Relaxed crystal structures

Ca2Ti2O5Cl2 (I4/mmm), relaxed in r2SCAN+rVV10:
{"group": "I4/mmm", "cell": {"a": 3.721, "c": 24.194}, "sites": [["Ca", "4e", 0, 0, 0.3446], ["Ti", "4e", 0, 0, 0.074], ["O", "2a", 0, 0, 0], ["O", "8g", 0, 0.5, 0.0964], ["Cl", "4e", 0, 0, 0.2036]]}

Ca2Ti2O5Br2 (I4/mmm), relaxed in r2SCAN+rVV10:
{"group": "I4/mmm", "cell": {"a": 3.737, "c": 26.31}, "sites": [["Ca", "4e", 0, 0, 0.3581], ["Ti", "4e", 0, 0, 0.068], ["O", "2a", 0, 0, 0], ["O", "8g", 0, 0.5, 0.0882], ["Br", "4e", 0, 0, 0.1957]]}

Sr2Ti2O5Cl2 (I4/mmm), relaxed in r2SCAN+rVV10:
{"group": "I4/mmm", "cell": {"a": 3.786, "c": 24.994}, "sites": [["Sr", "4e", 0, 0, 0.3435], ["Ti", "4e", 0, 0, 0.0715], ["O", "2a", 0, 0, 0], ["O", "8g", 0, 0.5, 0.0925], ["Cl", "4e", 0, 0, 0.2051]]}

Ca2Zr2O5Cl2 (I4/mmm), relaxed in r2SCAN+rVV10:
{"group": "I4/mmm", "cell": {"a": 3.932, "c": 24.137}, "sites": [["Ca", "4e", 0, 0, 0.3362], ["Zr", "4e", 0, 0, 0.0809], ["O", "2a", 0, 0, 0], ["O", "8g", 0, 0.5, 0.1072], ["Cl", "4e", 0, 0, 0.209]]}

Mg2Ti2O5Cl2 (I4/mmm), relaxed in r2SCAN+rVV10:
{"group": "I4/mmm", "cell": {"a": 3.636, "c": 24.158}, "sites": [["Mg", "4e", 0, 0, 0.355], ["Ti", "4e", 0, 0, 0.0744], ["O", "2a", 0, 0, 0], ["O", "8g", 0, 0.5, 0.0979], ["Cl", "4e", 0, 0, 0.1977]]}

Ca2Sn2O5Cl2 (I4/mmm), relaxed in r2SCAN+rVV10:
{"group": "I4/mmm", "cell": {"a": 3.85, "c": 24.505}, "sites": [["Ca", "4e", 0, 0, 0.3369], ["Sn", "4e", 0, 0, 0.0782], ["O", "2a", 0, 0, 0], ["O", "8g", 0, 0.5, 0.1056], ["Cl", "4e", 0, 0, 0.2078]]}
